Relaxed structures: Pbcn Rh2S3(100) on P4/nmm PrSF(001)

2 cells of Rh2S3(100) on 5 of PrSF(001), with [01-1] along [120]; the film is strained by +4.9% and +2.2% in the plane and −2.0% along its normal. The learned potential PET-MAD placed the film on the substrate, for up to three pairs of terminations. DFT then relaxed up to 6 Å on each side of the interface, with the rest of the substrate held and the rest of the film rigid, and the same atoms of each slab alone.

The interface (30 F, 30 Pr, 48 Rh and 102 S atoms), relaxed in r2SCAN+rVV10:
210
Lattice="3.9719 7.9439 0 -7.9439 3.9719 0 0 0 57.6" pbc="T T F"
S -5.953 3.972 6.619
S -1.981 3.972 6.619
S -5.953 7.944 6.619
S -1.981 7.944 6.619
S 1.99 7.944 6.619
Pr 0.005 1.981 7.549
Pr -3.967 5.952 7.549
Pr 0.005 5.952 7.549
Pr -3.967 9.924 7.549
Pr 0.005 9.924 7.549
F -1.983 1.982 9.192
F -3.966 3.967 9.194
F 0.006 3.968 9.194
F -5.955 5.954 9.192
F -1.983 5.954 9.192
F 1.989 5.954 9.192
F -3.966 7.939 9.194
F 0.006 7.939 9.194
F -1.983 9.926 9.192
F -3.966 11.911 9.194
Pr -5.957 3.97 10.819
Pr -1.985 3.97 10.819
Pr -5.957 7.942 10.819
Pr -1.985 7.942 10.819
Pr 1.987 7.942 10.819
S -3.972 1.986 11.688
S 0 1.986 11.688
S -3.972 5.958 11.688
S 0 5.958 11.688
S -3.972 9.93 11.688
S -5.958 3.972 13.761
S -1.986 3.972 13.761
S 1.986 3.972 13.761
S -1.986 7.944 13.761
S 1.986 7.944 13.761
Pr -3.972 1.986 14.607
Pr 0 1.986 14.607
Pr -3.972 5.958 14.607
Pr 0 5.958 14.607
Pr -3.972 9.93 14.607
F 0 0 16.189
F -1.986 1.986 16.189
F -3.972 3.972 16.189
F 0 3.972 16.189
F -5.958 5.958 16.189
F -1.986 5.958 16.189
F 1.986 5.958 16.189
F -3.972 7.944 16.189
F 0 7.944 16.189
F -1.986 9.93 16.189
Pr -5.958 3.972 17.77
Pr -1.986 3.972 17.77
Pr 1.986 3.972 17.77
Pr -1.986 7.944 17.77
Pr 1.986 7.944 17.77
S -3.972 1.986 18.616
S 0 1.986 18.616
S -3.972 5.958 18.616
S 0 5.958 18.616
S -3.972 9.93 18.616
S -5.958 3.972 20.69
S -1.986 3.972 20.69
S 1.986 3.972 20.69
S -1.986 7.944 20.69
S 1.986 7.944 20.69
Pr -3.971 5.965 21.524
Pr -0.006 5.967 21.514
Pr -3.944 9.938 21.534
Pr -0.003 9.923 21.535
Pr -0.028 1.973 21.577
F -0.03 4.027 23.009
F -2.091 1.989 23.064
F -5.93 5.952 23.074
F -3.945 8.014 23.102
F -3.938 11.839 23.141
F -4.018 3.99 23.234
F -2.048 5.95 23.164
F 2.017 5.992 23.197
F 0.035 7.852 23.198
F -1.87 9.919 23.165
Pr 1.931 3.986 24.562
Pr -2.059 3.917 24.718
Pr -1.893 7.913 24.74
Pr -5.974 4.041 24.788
Pr 2.05 7.872 24.848
S -0.09 2.045 25.267
S -0.079 5.643 25.63
S -4.131 6.273 25.572
S -3.635 9.919 25.664
S 0.179 9.783 25.761
S -6.615 4.998 27.629
S 2.394 7.108 27.612
S -3.283 4.817 27.723
S -1.017 7.32 27.692
Rh -0.993 5.026 27.994
Rh -4.829 6.48 27.993
Rh 0.787 8.806 28.031
Rh -3.16 10.709 28.042
S 1.101 4.114 28.705
S -1.714 2.59 28.755
S -3.798 8.489 28.827
S -1.043 10.091 28.899
Rh 0.394 1.918 29.7
Rh 2.317 5.875 29.739
Rh -3.568 3.882 29.799
Rh -1.707 7.931 29.812
S -1.734 5.465 30.149
S 0.786 7.768 30.136
S -5.123 5.75 30.164
S -3.732 11.459 30.16
S -0.726 2.519 31.726
S 1.822 4.757 31.736
S -4.139 2.754 31.802
S -2.76 8.498 31.812
Rh -0.59 4.894 32.129
Rh 1.371 8.894 32.146
Rh -4.591 6.923 32.153
Rh -2.599 10.864 32.163
S -5.843 5.11 33.026
S -2.683 5.597 33.033
S 0.115 7.096 33.026
S 3.275 7.583 33.033
Rh 0.03 1.819 33.909
Rh -3.942 3.793 33.907
Rh 2.016 5.779 33.907
Rh -1.956 7.777 33.909
S -2.416 1.972 34.285
S 0.16 4.213 34.281
S -4.402 7.929 34.285
S -1.826 10.171 34.281
S -3.409 4.951 35.929
S -6.791 5.206 35.93
S 2.549 6.937 35.929
S -0.833 7.192 35.93
Rh -0.968 4.797 36.304
Rh -4.935 6.775 36.306
Rh 1.023 8.761 36.306
Rh -2.954 10.755 36.304
S -1.691 2.623 37.183
S 1.105 4.117 37.188
S -3.677 8.581 37.183
S -0.881 10.075 37.188
Rh 0.378 1.941 38.068
Rh -3.595 3.939 38.068
Rh 2.363 5.925 38.068
Rh -1.608 7.899 38.068
S -1.738 5.503 38.441
S -5.121 5.761 38.446
S 0.837 7.747 38.446
S -3.724 11.461 38.441
S -0.741 2.524 40.092
S -4.128 2.78 40.089
S 1.83 4.766 40.089
S -2.727 8.482 40.092
Rh -0.616 4.922 40.466
Rh -4.586 6.916 40.465
Rh 1.372 8.902 40.465
Rh -2.602 10.88 40.466
S -5.843 5.11 41.346
S 0.115 7.096 41.346
S -2.683 5.597 41.352
S 3.275 7.583 41.352
Rh 0.03 1.819 42.228
Rh -3.942 3.793 42.227
Rh 2.016 5.779 42.227
Rh -1.956 7.777 42.228
S -2.416 1.972 42.605
S 0.16 4.213 42.6
S -4.402 7.929 42.605
S -1.826 10.171 42.6
S -3.409 4.951 44.249
S -6.791 5.206 44.25
S 2.549 6.937 44.249
S -0.833 7.192 44.25
Rh -0.968 4.797 44.624
Rh -4.935 6.775 44.625
Rh 1.023 8.761 44.625
Rh -2.954 10.755 44.624
S -1.691 2.623 45.502
S 1.105 4.117 45.508
S -3.677 8.581 45.502
S -0.881 10.075 45.508
Rh 0.387 1.926 46.39
Rh -3.596 3.936 46.389
Rh 2.362 5.922 46.389
Rh -1.599 7.883 46.39
S -1.742 5.509 46.766
S -5.128 5.75 46.769
S 0.83 7.736 46.769
S -3.728 11.466 46.766
S -0.794 2.549 48.331
S -4.166 2.734 48.332
S 1.792 4.72 48.332
S -2.78 8.507 48.331
Rh -0.65 4.915 48.776
Rh -4.612 6.884 48.776
Rh 1.346 8.87 48.776
Rh -2.635 10.873 48.776
S -5.947 5.141 49.743
S -2.761 5.506 49.738
S 0.011 7.127 49.743
S 3.197 7.492 49.738
Rh -0.145 1.911 50.4
Rh -4.023 3.633 50.399
Rh 1.935 5.619 50.399
Rh -2.131 7.869 50.4
S -2.447 2.016 50.895
S 0.156 4.15 50.894
S -4.433 7.974 50.895
S -1.83 10.108 50.894

The strained slab of Pbcn Rh2S3(100) alone (48 Rh and 72 S atoms), relaxed in r2SCAN+rVV10:
120
Lattice="3.9719 7.9439 0 -7.9439 3.9719 0 0 0 38.4" pbc="T T F"
S -3.44 4.987 7.573
S -6.816 5.185 7.574
S 2.518 6.973 7.574
S -0.858 7.171 7.574
Rh -1.151 4.913 8.064
Rh -5.029 6.617 8.064
Rh 0.929 8.603 8.064
Rh -3.137 10.871 8.064
S -1.762 2.562 8.726
S 1.016 4.159 8.726
S -3.748 8.521 8.726
S -0.97 10.117 8.726
Rh 0.341 1.956 9.708
Rh -3.622 3.921 9.708
Rh 2.336 5.907 9.708
Rh -1.645 7.914 9.708
S -1.788 5.535 10.115
S -5.166 5.738 10.116
S 0.792 7.723 10.116
S -3.774 11.493 10.115
S -0.76 2.549 11.705
S -4.146 2.783 11.702
S 1.811 4.769 11.702
S -2.746 8.507 11.705
Rh -0.613 4.915 12.079
Rh -4.598 6.938 12.081
Rh 1.36 8.924 12.081
Rh -2.599 10.873 12.079
S -5.857 5.127 12.96
S -2.697 5.615 12.967
S 0.101 7.113 12.96
S 3.261 7.601 12.967
Rh 0.016 1.837 13.842
Rh -3.956 3.811 13.841
Rh 2.002 5.797 13.841
Rh -1.97 7.795 13.842
S -2.43 1.989 14.219
S 0.146 4.23 14.215
S -4.416 7.947 14.219
S -1.84 10.188 14.215
S -3.423 4.968 15.863
S -6.805 5.224 15.864
S 2.535 6.954 15.863
S -0.847 7.21 15.864
Rh -0.982 4.814 16.238
Rh -4.949 6.792 16.239
Rh 1.009 8.778 16.239
Rh -2.968 10.772 16.238
S -1.705 2.64 17.116
S 1.091 4.134 17.122
S -3.691 8.598 17.116
S -0.895 10.092 17.122
Rh 0.364 1.958 18.001
Rh -3.609 3.956 18.001
Rh 2.349 5.942 18.001
Rh -1.622 7.916 18.001
S -1.752 5.52 18.375
S -5.135 5.778 18.379
S 0.823 7.764 18.379
S -3.738 11.478 18.375
S -0.755 2.542 20.025
S -4.142 2.797 20.023
S 1.816 4.783 20.023
S -2.741 8.5 20.025
Rh -0.63 4.939 20.4
Rh -4.6 6.933 20.399
Rh 1.358 8.919 20.399
Rh -2.616 10.897 20.4
S -5.857 5.127 21.28
S -2.697 5.615 21.286
S 0.101 7.113 21.28
S 3.261 7.601 21.286
Rh 0.016 1.837 22.162
Rh -3.956 3.811 22.16
Rh 2.002 5.797 22.16
Rh -1.97 7.795 22.162
S -2.43 1.989 22.538
S 0.146 4.23 22.534
S -4.416 7.947 22.538
S -1.84 10.188 22.534
S -3.423 4.968 24.182
S -6.805 5.224 24.183
S 2.535 6.954 24.182
S -0.847 7.21 24.183
Rh -0.982 4.814 24.557
Rh -4.949 6.792 24.559
Rh 1.009 8.778 24.559
Rh -2.968 10.772 24.557
S -1.705 2.64 25.436
S 1.091 4.134 25.441
S -3.691 8.598 25.436
S -0.895 10.092 25.441
Rh 0.373 1.943 26.324
Rh -3.61 3.953 26.323
Rh 2.348 5.939 26.323
Rh -1.613 7.901 26.324
S -1.756 5.526 26.699
S -5.142 5.767 26.703
S 0.816 7.753 26.703
S -3.742 11.484 26.699
S -0.808 2.567 28.265
S -4.18 2.752 28.265
S 1.778 4.738 28.265
S -2.794 8.525 28.265
Rh -0.664 4.933 28.71
Rh -4.626 6.901 28.71
Rh 1.332 8.887 28.71
Rh -2.649 10.891 28.71
S -5.961 5.159 29.677
S -2.775 5.524 29.672
S -0.003 7.145 29.677
S 3.183 7.51 29.672
Rh -0.159 1.928 30.333
Rh -4.037 3.651 30.333
Rh 1.921 5.636 30.333
Rh -2.145 7.886 30.333
S -2.461 2.033 30.829
S 0.142 4.168 30.828
S -4.447 7.991 30.829
S -1.844 10.126 30.828
